Relaxed structures from a DFT study of InEt3 adsorbed on α-cristobalite SiO2(101) with 4.9 single silanols per nm²

They can include metastable forms and reference structures, such as a clean host or a free molecule. Learned potentials proposed many of the starting structures, and made any amorphous part.

A slab (C6H31InO64Si32), relaxed in r2SCAN+rVV10 with the first 40 atoms held:
134
Lattice="12.8567 0 0 -2.0524 12.6918 0 0 0 32" pbc="T T F"
H 7.08 2.814 5
H 3.353 5.987 5
H -0.375 9.16 5
H 8.755 12.333 5
H 1.73 0.184 5.474
H 10.859 3.357 5.474
H 7.132 6.53 5.474
H 3.405 9.703 5.474
O 5.86 1.102 6.332
O 2.133 4.275 6.332
O 11.262 7.448 6.332
O 7.535 10.621 6.332
Si 6.589 2.542 6.355
Si 2.862 5.715 6.355
Si -0.866 8.888 6.355
Si 8.264 12.061 6.355
Si 2.254 0.294 6.843
O 9.267 0.518 6.773
Si 11.383 3.467 6.843
O 5.539 3.691 6.773
Si 7.656 6.64 6.843
O 1.812 6.864 6.773
Si 3.929 9.813 6.843
O 10.941 10.037 6.773
O 0 2.816 6.898
O 9.129 5.989 6.898
O 5.402 9.162 6.898
O 1.675 12.335 6.898
Si 5.232 0.017 7.345
O 2.383 1.84 7.29
Si 1.505 3.19 7.345
O 11.512 5.013 7.29
Si 10.634 6.363 7.345
O 7.785 8.186 7.29
Si 6.907 9.536 7.345
O 4.058 11.358 7.29
O 7.806 2.577 7.414
O 4.078 5.75 7.414
O 0.351 8.923 7.414
O 9.48 12.096 7.414
Si 9.108 1.72 7.852
O 10.408 2.677 7.864
Si 5.379 4.895 7.853
O 6.681 5.849 7.863
Si 1.65 8.066 7.853
O 2.953 9.02 7.864
Si 10.775 11.236 7.851
O -0.775 12.188 7.865
O 5.221 0.622 8.848
O 1.525 3.822 8.827
O 10.658 7.005 8.823
O 6.97 10.182 8.814
O 10.536 10.657 9.339
O 8.929 1.151 9.354
O 5.198 4.345 9.361
O 1.456 7.502 9.355
O 0.096 2.131 10.248
O 9.222 5.321 10.233
O 5.469 8.508 10.176
Si 6.271 9.915 10.23
Si 4.578 0.398 10.315
Si 0.86 3.56 10.27
Si 9.993 6.746 10.264
O 1.689 11.703 10.315
O 5.244 11.126 10.522
O -0.171 4.76 10.602
O 8.959 7.939 10.604
O 3.618 1.639 10.69
Si 9.411 1.353 10.888
Si 5.676 4.566 10.894
Si 1.925 7.693 10.894
Si 11.037 10.829 10.868
O -0.358 10.172 11.033
O 10.878 0.74 11.139
O 7.141 3.944 11.14
O 3.41 7.103 11.119
O 9.508 2.913 11.289
O 5.801 6.133 11.281
Si 4.951 7.501 11.344
O 2.025 9.252 11.315
O -1.67 12.388 11.266
O 5.766 0.36 11.419
Si 12.432 1.089 11.387
O 2.015 3.597 11.397
Si 8.692 4.301 11.384
O 11.155 6.767 11.389
O 7.402 9.924 11.382
Si 1.154 10.614 11.392
Si -0.389 5.889 11.745
Si 5.063 12.219 11.697
O 8.35 0.555 11.816
Si 3.359 2.793 11.804
O 4.614 3.811 11.843
O 0.891 6.875 11.831
Si 8.721 9.061 11.752
O 9.992 10.055 11.834
O -0.193 1.765 12.85
O 8.918 5.004 12.838
O 5.158 8.27 12.776
O 1.294 11.309 12.848
H 4.932 10.415 13.043
O 4.944 11.384 13.106
H 0.697 1.689 13.219
H 9.815 4.937 13.195
O -0.746 5.182 13.167
H 6.047 8.207 13.157
O 8.356 8.335 13.162
O 3.014 2.186 13.263
H 8.705 7.448 13.309
H -0.334 4.333 13.363
H 7.751 11.651 13.539
H 6.854 2.304 13.64
H 1.558 10.782 13.608
H 3.706 1.731 13.77
H 5.047 0.594 14.063
H 5.491 3.18 14.317
H 3.074 9.681 14.393
C 6.222 2.392 14.528
C 8.052 11.77 14.583
H 9.102 12.084 14.573
H 9.273 1.065 14.835
C 5.593 1.048 14.902
H 8.017 10.778 15.043
C 9.212 0.082 15.314
H 6.864 2.764 15.331
In 5.05 12.194 15.369
C 2.959 9.863 15.468
H 2.197 10.639 15.607
H 4.891 1.149 15.736
H 2.554 8.938 15.892
H 5.042 9.498 15.938
C 4.288 10.273 16.105
H 9.559 0.22 16.342
H 4.171 10.347 17.19

A slab (C6H31InO64Si32), relaxed in r2SCAN+rVV10 with the first 40 atoms held:
134
Lattice="12.8567 0 0 -2.0524 12.6918 0 0 0 32" pbc="T T F"
H 7.08 2.814 5
H 3.353 5.987 5
H -0.375 9.16 5
H 8.755 12.333 5
H 1.73 0.184 5.474
H 10.859 3.357 5.474
H 7.132 6.53 5.474
H 3.405 9.703 5.474
O 5.86 1.102 6.332
O 2.133 4.275 6.332
O 11.262 7.448 6.332
O 7.535 10.621 6.332
Si 6.589 2.542 6.355
Si 2.862 5.715 6.355
Si -0.866 8.888 6.355
Si 8.264 12.061 6.355
Si 2.254 0.294 6.843
O 9.267 0.518 6.773
Si 11.383 3.467 6.843
O 5.539 3.691 6.773
Si 7.656 6.64 6.843
O 1.812 6.864 6.773
Si 3.929 9.813 6.843
O 10.941 10.037 6.773
O 0 2.816 6.898
O 9.129 5.989 6.898
O 5.402 9.162 6.898
O 1.675 12.335 6.898
Si 5.232 0.017 7.345
O 2.383 1.84 7.29
Si 1.505 3.19 7.345
O 11.512 5.013 7.29
Si 10.634 6.363 7.345
O 7.785 8.186 7.29
Si 6.907 9.536 7.345
O 4.058 11.358 7.29
O 7.806 2.577 7.414
O 4.078 5.75 7.414
O 0.351 8.923 7.414
O 9.48 12.096 7.414
Si 5.378 4.889 7.849
Si 9.107 1.72 7.851
O 10.407 2.678 7.862
O 6.677 5.85 7.864
Si 1.654 8.066 7.855
O 2.953 9.023 7.863
Si 10.775 11.237 7.851
O -0.775 12.188 7.865
O 5.253 0.648 8.828
O 1.52 3.832 8.826
O 10.665 7.011 8.819
O 6.899 10.178 8.828
O 5.192 4.282 9.333
O 10.532 10.664 9.341
O 8.935 1.151 9.351
O 1.501 7.497 9.363
O 9.163 5.375 10.218
Si 4.571 0.428 10.27
O 0.08 2.171 10.256
Si 0.854 3.594 10.272
Si 9.972 6.776 10.25
O 5.435 8.575 10.3
Si 6.237 9.987 10.283
O 1.697 11.724 10.251
O 3.563 1.653 10.575
O -0.167 4.803 10.603
O 8.962 7.997 10.563
O 5.252 11.21 10.634
Si 9.407 1.394 10.883
Si 5.66 4.515 10.865
Si 1.926 7.73 10.912
Si 11.038 10.86 10.866
O -0.352 10.221 11.032
O 7.133 3.924 11.139
O 10.868 0.77 11.157
O 9.536 2.967 11.228
O 5.768 6.097 11.169
O 3.395 7.141 11.244
O -1.679 12.421 11.249
O 2.02 9.299 11.279
O 5.72 0.45 11.405
Si 12.422 1.121 11.389
O 2.012 3.625 11.402
Si 8.677 4.325 11.362
O 11.12 6.781 11.39
Si 4.961 7.47 11.383
O 7.417 9.984 11.393
Si 1.164 10.667 11.361
Si 3.336 2.755 11.742
Si -0.407 5.929 11.744
Si 8.726 9.099 11.726
O 8.335 0.655 11.834
O 4.604 3.756 11.821
O 0.858 6.933 11.828
O 10.005 10.079 11.843
Si 5.018 12.338 11.787
O 8.903 5.017 12.821
O 1.311 11.394 12.805
O -0.188 1.779 12.857
O 5.314 8.04 12.886
H 6.265 8.139 13.078
O 8.331 8.338 13.117
H 0.722 1.743 13.184
O 3.002 2.013 13.151
H 9.799 4.954 13.178
O -0.753 5.227 13.171
O 4.732 11.69 13.236
H 3.402 1.148 13.303
H 8.721 7.473 13.289
H -0.301 4.408 13.395
H 1.762 10.892 13.503
H 2.806 9.402 13.635
H 5.434 11.269 13.742
H 3.454 5.502 13.828
H 5.984 5.211 14.09
H 1.089 7.651 14.39
H 6.689 10.005 14.492
H 5.125 3.777 14.633
H 0.414 9.265 14.565
C 2.618 9.176 14.69
C 5.268 4.844 14.833
C 3.955 5.625 14.796
C 1.217 8.602 14.91
In 4.262 7.77 15.086
H 2.779 10.099 15.258
H 3.257 5.246 15.547
C 6.458 9.969 15.564
H 5.758 4.931 15.806
H 6.922 7.863 15.778
H 5.643 10.671 15.768
H 1.031 8.412 15.97
C 6.098 8.549 16.001
H 7.348 10.357 16.07
H 5.969 8.518 17.087

A slab (C6H31InO64Si32), relaxed in r2SCAN+rVV10 with the first 40 atoms held:
134
Lattice="12.8567 0 0 -2.0524 12.6918 0 0 0 32" pbc="T T F"
H 7.08 2.814 5
H 3.353 5.987 5
H -0.375 9.16 5
H 8.755 12.333 5
H 1.73 0.184 5.474
H 10.859 3.357 5.474
H 7.132 6.53 5.474
H 3.405 9.703 5.474
O 5.86 1.102 6.332
O 2.133 4.275 6.332
O 11.262 7.448 6.332
O 7.535 10.621 6.332
Si 6.589 2.542 6.355
Si 2.862 5.715 6.355
Si -0.866 8.888 6.355
Si 8.264 12.061 6.355
Si 2.254 0.294 6.843
O 9.267 0.518 6.773
Si 11.383 3.467 6.843
O 5.539 3.691 6.773
Si 7.656 6.64 6.843
O 1.812 6.864 6.773
Si 3.929 9.813 6.843
O 10.941 10.037 6.773
O 0 2.816 6.898
O 9.129 5.989 6.898
O 5.402 9.162 6.898
O 1.675 12.335 6.898
Si 5.232 0.017 7.345
O 2.383 1.84 7.29
Si 1.505 3.19 7.345
O 11.512 5.013 7.29
Si 10.634 6.363 7.345
O 7.785 8.186 7.29
Si 6.907 9.536 7.345
O 4.058 11.358 7.29
O 7.806 2.577 7.414
O 4.078 5.75 7.414
O 0.351 8.923 7.414
O 9.48 12.096 7.414
Si 5.38 4.893 7.848
Si 1.651 8.062 7.849
Si 9.101 1.717 7.85
O 10.407 2.67 7.865
O 6.679 5.851 7.862
O 2.95 9.023 7.864
Si 10.781 11.241 7.851
O -0.772 12.194 7.864
O 5.236 0.656 8.827
O 1.538 3.818 8.83
O 10.641 7 8.83
O 6.929 10.188 8.819
O 8.872 1.125 9.335
O 5.21 4.308 9.342
O 1.467 7.456 9.335
O 10.607 10.684 9.358
O 0.058 2.178 10.244
O 5.469 8.527 10.221
Si 4.597 0.453 10.29
Si 0.868 3.581 10.275
O 9.242 5.336 10.292
Si 10.007 6.762 10.294
Si 6.26 9.937 10.261
O 1.772 11.718 10.316
O 3.591 1.66 10.639
O -0.144 4.796 10.597
O 8.992 7.967 10.65
O 5.241 11.142 10.61
Si 9.399 1.317 10.854
Si 5.713 4.538 10.864
Si 1.966 7.66 10.862
Si 11.08 10.898 10.892
O 10.867 0.672 11.013
O 7.17 3.897 11.115
O 3.442 7.063 11.101
O -0.307 10.276 11.142
O 9.546 2.879 11.223
O 5.85 6.109 11.209
O 2.074 9.238 11.197
Si 4.984 7.461 11.349
O -1.659 12.456 11.302
O 5.782 0.478 11.391
Si 12.379 1.126 11.355
O 2.019 3.592 11.411
Si 8.718 4.258 11.392
O 11.191 6.796 11.397
O 7.419 9.942 11.386
Si 1.248 10.606 11.366
Si 5.025 12.272 11.75
O 8.374 0.542 11.842
Si 3.376 2.799 11.781
O 4.644 3.803 11.824
Si -0.359 5.911 11.756
O 0.931 6.886 11.83
Si 8.755 9.116 11.77
O 10.03 10.11 11.833
O 12.513 1.871 12.794
O 5.192 8.127 12.821
O 8.912 4.855 12.886
O 1.482 11.163 12.896
O 3.13 2.151 13.245
H 9.82 4.911 13.211
O -0.699 5.175 13.166
H 6.074 8.044 13.206
O 8.409 8.491 13.226
H 2.41 11.285 13.161
O 4.614 11.576 13.166
H -0.339 4.289 13.294
H -0.896 8.777 13.289
H 5.034 10.747 13.418
H 0.083 1.378 13.509
H 3.889 1.833 13.737
H 9.099 8.044 13.726
H 1.223 0.015 13.847
H 9.993 11.208 14.17
H 0.228 7.913 14.317
C -0.575 8.654 14.327
H 3.174 9.35 14.406
H 11.651 0.109 14.805
H 10.705 7.204 14.797
C -1.101 12.31 14.833
C 10.273 11.944 14.927
In 0.261 10.586 14.966
C 11.117 8.151 15.18
H 10.305 8.882 15.24
C 3.095 9.444 15.494
H 1.228 0.378 15.568
H 2.712 11.577 15.653
H 2.677 8.498 15.847
H 4.118 9.507 15.883
C 2.231 10.63 15.921
H 10.034 11.506 15.9
H 11.419 7.944 16.209
H 2.12 10.653 17.009

A slab (C6H31InO64Si32), relaxed in r2SCAN+rVV10 with the first 40 atoms held:
134
Lattice="12.8567 0 0 -2.0524 12.6918 0 0 0 32" pbc="T T F"
H 7.08 2.814 5
H 3.353 5.987 5
H -0.375 9.16 5
H 8.755 12.333 5
H 1.73 0.184 5.474
H 10.859 3.357 5.474
H 7.132 6.53 5.474
H 3.405 9.703 5.474
O 5.86 1.102 6.332
O 2.133 4.275 6.332
O 11.262 7.448 6.332
O 7.535 10.621 6.332
Si 6.589 2.542 6.355
Si 2.862 5.715 6.355
Si -0.866 8.888 6.355
Si 8.264 12.061 6.355
Si 2.254 0.294 6.843
O 9.267 0.518 6.773
Si 11.383 3.467 6.843
O 5.539 3.691 6.773
Si 7.656 6.64 6.843
O 1.812 6.864 6.773
Si 3.929 9.813 6.843
O 10.941 10.037 6.773
O 0 2.816 6.898
O 9.129 5.989 6.898
O 5.402 9.162 6.898
O 1.675 12.335 6.898
Si 5.232 0.017 7.345
O 2.383 1.84 7.29
Si 1.505 3.19 7.345
O 11.512 5.013 7.29
Si 10.634 6.363 7.345
O 7.785 8.186 7.29
Si 6.907 9.536 7.345
O 4.058 11.358 7.29
O 7.806 2.577 7.414
O 4.078 5.75 7.414
O 0.351 8.923 7.414
O 9.48 12.096 7.414
Si 9.108 1.72 7.852
O 10.408 2.677 7.864
Si 5.379 4.895 7.853
O 6.681 5.849 7.863
Si 1.649 8.066 7.853
O 2.953 9.02 7.864
Si 10.775 11.236 7.852
O -0.775 12.188 7.865
O 5.221 0.619 8.85
O 1.526 3.823 8.827
O 10.658 7.005 8.823
O 6.97 10.181 8.814
O 10.539 10.658 9.34
O 8.929 1.153 9.354
O 5.198 4.346 9.362
O 1.455 7.502 9.356
O 0.099 2.13 10.246
O 9.22 5.322 10.232
O 5.467 8.509 10.178
Si 6.27 9.915 10.23
Si 4.578 0.398 10.317
Si 0.861 3.56 10.269
Si 9.992 6.747 10.264
O 1.688 11.703 10.321
O 5.245 11.128 10.52
O -0.172 4.759 10.601
O 8.96 7.939 10.604
O 3.62 1.641 10.689
Si 9.411 1.357 10.889
Si 5.674 4.567 10.896
Si 1.923 7.692 10.894
Si 11.036 10.83 10.87
O -0.358 10.174 11.04
O 10.878 0.745 11.139
O 7.14 3.946 11.143
O 3.408 7.102 11.119
O 9.506 2.916 11.29
O 5.799 6.134 11.283
Si 4.948 7.502 11.345
O 2.025 9.25 11.315
O -1.671 12.389 11.267
O 5.767 0.36 11.42
Si 12.434 1.091 11.386
O 2.015 3.597 11.397
Si 8.69 4.304 11.385
O 11.155 6.766 11.388
O 7.4 9.922 11.383
Si 1.155 10.613 11.398
Si -0.391 5.888 11.745
Si 5.064 12.219 11.696
O 8.351 0.556 11.816
Si 3.358 2.792 11.805
O 4.612 3.812 11.845
O 0.89 6.874 11.832
Si 8.721 9.059 11.753
O 9.99 10.056 11.835
O -0.19 1.77 12.848
O 8.917 5.009 12.838
O 5.153 8.272 12.777
O 1.298 11.301 12.857
H 4.937 10.412 13.041
O 4.948 11.381 13.102
H 0.701 1.697 13.215
H 9.816 4.95 13.192
O -0.749 5.178 13.166
H 6.041 8.21 13.16
O 8.358 8.331 13.162
O 3.01 2.18 13.262
H 8.697 7.439 13.301
H -0.343 4.325 13.355
H 7.76 11.632 13.532
H 6.85 2.287 13.623
H 1.588 10.776 13.609
H 3.698 1.721 13.768
H 5.045 0.583 14.076
H 5.497 3.167 14.318
H 3.125 9.647 14.379
C 6.23 2.379 14.52
H 9.116 12.106 14.542
C 8.07 11.778 14.569
H 9.269 1.068 14.786
C 5.602 1.037 14.907
H 8.053 10.797 15.052
C 9.223 0.095 15.285
H 6.884 2.751 15.312
In 5.068 12.187 15.362
C 3.015 9.818 15.456
H 2.238 10.577 15.608
H 4.911 1.144 15.748
H 2.63 8.881 15.873
H 5.107 9.489 15.909
C 4.34 10.248 16.088
H 9.575 0.259 16.308
H 4.23 10.311 17.175

The free adsorbate (C6H15In), relaxed in r2SCAN+rVV10:
22
C6H15In
In 0.001 0.004 0.023
C -1.017 2.922 -0.544
C -1.545 1.532 -0.197
H -1.821 3.66 -0.636
H -0.472 2.923 -1.491
H -0.326 3.294 0.216
H -2.251 1.181 -0.956
H -2.112 1.554 0.739
C -2.068 -2.32 0.462
C -0.562 -2.073 0.402
H -2.56 -2.048 -0.475
H -2.308 -3.37 0.658
H -2.543 -1.73 1.249
H -0.096 -2.686 -0.376
H -0.08 -2.375 1.337
C 3.082 -0.614 0.017
C 2.11 0.555 -0.132
H 2.971 -1.112 0.983
H 2.92 -1.375 -0.749
H 4.127 -0.296 -0.062
H 2.248 1.057 -1.095
H 2.302 1.321 0.625
